Relaxed crystal structures

Sr3Ca2O5 (R-3m), relaxed in r2SCAN:
{"group": "R-3m", "cell": {"a": 3.543, "c": 43.531}, "sites": [["Sr", "3a", 0, 0, 0], ["Sr", "6c", 0, 0, 0.2015], ["Ca", "6c", 0, 0, 0.3992], ["O", "3b", 0, 0, 0.5], ["O", "6c", 0, 0, 0.0969], ["O", "6c", 0, 0, 0.2985]]}

Sr3Ca2O5 (C2/m), relaxed in r2SCAN:
{"group": "C2/m", "cell": {"a": 11.798, "b": 3.538, "c": 8.698, "beta": 119.43}, "sites": [["Sr", "2a", 0, 0, 0], ["Sr", "4i", 0.5994, 0, 0.4012], ["Ca", "4i", 0.7981, 0, 0.1939], ["O", "2c", 0, 0, 0.5], ["O", "4i", 0.3911, 0, 0.0977], ["O", "4i", 0.2054, 0, 0.2935]]}

Sr3Ca2O5 (C2/m), relaxed in r2SCAN:
{"group": "C2/m", "cell": {"a": 11.248, "b": 5.036, "c": 7.931, "beta": 135.18}, "sites": [["Sr", "2a", 0, 0, 0], ["Sr", "4i", 0.8021, 0, 0.4005], ["Ca", "4i", 0.3971, 0, 0.1986], ["O", "2b", 0, 0.5, 0], ["O", "4i", 0.8895, 0, 0.185], ["O", "4i", 0.3148, 0, 0.4103]]}

Sr3Ca2O5 (Immm), relaxed in r2SCAN:
{"group": "Immm", "cell": {"a": 3.53, "b": 5.038, "c": 17.784}, "sites": [["Sr", "2a", 0, 0, 0], ["Sr", "4i", 0, 0, 0.3956], ["Ca", "4i", 0, 0, 0.2025], ["O", "2d", 0.5, 0, 0.5], ["O", "4j", 0.5, 0, 0.7067], ["O", "4j", 0.5, 0, 0.8942]]}

Sr3Ca2O5 (P63/mmc), relaxed in r2SCAN:
{"group": "P6_3/mmc", "cell": {"a": 3.523, "c": 29.258}, "sites": [["Sr", "2d", "1/3", "2/3", 0.75], ["Sr", "4f", "1/3", "2/3", 0.0521], ["Ca", "4e", 0, 0, 0.1505], ["O", "2a", 0, 0, 0], ["O", "4f", "1/3", "2/3", 0.8959], ["O", "4f", "1/3", "2/3", 0.1967]]}

Sr3Ca2O5 (Cmmm), relaxed in r2SCAN:
{"group": "Cmmm", "cell": {"a": 3.56, "b": 26.446, "c": 3.496}, "sites": [["Sr", "2a", 0, 0, 0], ["Sr", "4i", 0, 0.1876, 0], ["Ca", "4j", 0, 0.5942, 0.5], ["O", "2c", 0.5, 0, 0.5], ["O", "4i", 0, 0.0952, 0], ["O", "4j", 0, 0.6831, 0.5]]}

Sr3Ca2O5 (P-3m1), relaxed in r2SCAN:
{"group": "P-3m1", "cell": {"a": 3.544, "c": 87.012}, "sites": [["Sr", "2d", "1/3", "2/3", 0.0174], ["Sr", "2c", 0, 0, 0.0523], ["Sr", "2d", "1/3", "2/3", 0.9128], ["Sr", "2d", "1/3", "2/3", 0.1221], ["Sr", "2c", 0, 0, 0.157], ["Sr", "2d", "1/3", "2/3", 0.8082], ["Sr", "2d", "1/3", "2/3", 0.2267], ["Sr", "2c", 0, 0, 0.2616], ["Sr", "2d", "1/3", "2/3", 0.7035], ["Ca", "2d", "1/3", "2/3", 0.3295], ["Ca", "2c", 0, 0, 0.3605], ["Ca", "2d", "1/3", "2/3", 0.6085], ["Ca", "2d", "1/3", "2/3", 0.4225], ["Ca", "2c", 0, 0, 0.4535], ["Ca", "2d", "1/3", "2/3", 0.5155], ["O", "1a", 0, 0, 0], ["O", "1b", 0, 0, 0.5], ["O", "2d", "1/3", "2/3", 0.9651], ["O", "2d", "1/3", "2/3", 0.0698], ["O", "2c", 0, 0, 0.1046], ["O", "2d", "1/3", "2/3", 0.8605], ["O", "2d", "1/3", "2/3", 0.1744], ["O", "2c", 0, 0, 0.2093], ["O", "2d", "1/3", "2/3", 0.7558], ["O", "2d", "1/3", "2/3", 0.2791], ["O", "2c", 0, 0, 0.314], ["O", "2d", "1/3", "2/3", 0.655], ["O", "2d", "1/3", "2/3", 0.376], ["O", "2c", 0, 0, 0.407], ["O", "2d", "1/3", "2/3", 0.562], ["O", "2d", "1/3", "2/3", 0.469]]}

Sr3Ca2O5 (P21/m), relaxed in r2SCAN:
{"group": "P2_1/m", "cell": {"a": 6.156, "b": 3.543, "c": 14.616, "beta": 97.97}, "sites": [["Ca", "2e", 0.8513, 0.25, 0.2951], ["Ca", "2e", 0.0502, 0.25, 0.9016], ["Sr", "2e", 0.2469, 0.25, 0.5012], ["Sr", "2e", 0.4498, 0.25, 0.0991], ["Sr", "2e", 0.6525, 0.25, 0.7028], ["O", "2e", 0.1344, 0.25, 0.1952], ["O", "2e", 0.3352, 0.25, 0.8003], ["O", "2e", 0.5569, 0.25, 0.3967], ["O", "2e", 0.7628, 0.25, 0.0015], ["O", "2e", 0.9592, 0.25, 0.6064]]}

Sr3Ca2O5 (P4/nmm), relaxed in r2SCAN:
{"group": "P4/nmm", "origin": 2, "cell": {"a": 3.563, "c": 100.201}, "sites": [["Sr", "2c", 0.25, 0.25, 0.013], ["Sr", "2c", 0.25, 0.25, 0.9609], ["Sr", "2c", 0.25, 0.25, 0.0652], ["Sr", "2c", 0.25, 0.25, 0.9087], ["Sr", "2c", 0.25, 0.25, 0.1174], ["Sr", "2c", 0.25, 0.25, 0.8565], ["Sr", "2c", 0.25, 0.25, 0.1696], ["Sr", "2c", 0.25, 0.25, 0.8044], ["Sr", "2c", 0.25, 0.25, 0.2217], ["Sr", "2c", 0.25, 0.25, 0.7522], ["Sr", "2c", 0.25, 0.25, 0.2739], ["Sr", "2c", 0.25, 0.25, 0.7], ["Ca", "2c", 0.25, 0.25, 0.3247], ["Ca", "2c", 0.25, 0.25, 0.6519], ["Ca", "2c", 0.25, 0.25, 0.3715], ["Ca", "2c", 0.25, 0.25, 0.6052], ["Ca", "2c", 0.25, 0.25, 0.4182], ["Ca", "2c", 0.25, 0.25, 0.5584], ["Ca", "2c", 0.25, 0.25, 0.4649], ["Ca", "2c", 0.25, 0.25, 0.5117], ["O", "2c", 0.25, 0.25, 0.987], ["O", "2c", 0.25, 0.25, 0.0391], ["O", "2c", 0.25, 0.25, 0.9348], ["O", "2c", 0.25, 0.25, 0.0913], ["O", "2c", 0.25, 0.25, 0.8826], ["O", "2c", 0.25, 0.25, 0.1435], ["O", "2c", 0.25, 0.25, 0.8305], ["O", "2c", 0.25, 0.25, 0.1956], ["O", "2c", 0.25, 0.25, 0.7783], ["O", "2c", 0.25, 0.25, 0.2478], ["O", "2c", 0.25, 0.25, 0.7262], ["O", "2c", 0.25, 0.25, 0.3004], ["O", "2c", 0.25, 0.25, 0.6751], ["O", "2c", 0.25, 0.25, 0.348], ["O", "2c", 0.25, 0.25, 0.6285], ["O", "2c", 0.25, 0.25, 0.3948], ["O", "2c", 0.25, 0.25, 0.5818], ["O", "2c", 0.25, 0.25, 0.4416], ["O", "2c", 0.25, 0.25, 0.5351], ["O", "2c", 0.25, 0.25, 0.4883]]}

Sr3Ca2O5 (R-3m), relaxed in r2SCAN:
{"group": "R-3m", "cell": {"a": 3.544, "c": 87.015}, "sites": [["Sr", "6c", 0, 0, 0.0523], ["Sr", "6c", 0, 0, 0.2461], ["Sr", "6c", 0, 0, 0.3508], ["Ca", "6c", 0, 0, 0.1512], ["Ca", "6c", 0, 0, 0.4535], ["O", "3a", 0, 0, 0], ["O", "3b", 0, 0, 0.5], ["O", "6c", 0, 0, 0.1047], ["O", "6c", 0, 0, 0.1977], ["O", "6c", 0, 0, 0.2984], ["O", "6c", 0, 0, 0.4031]]}
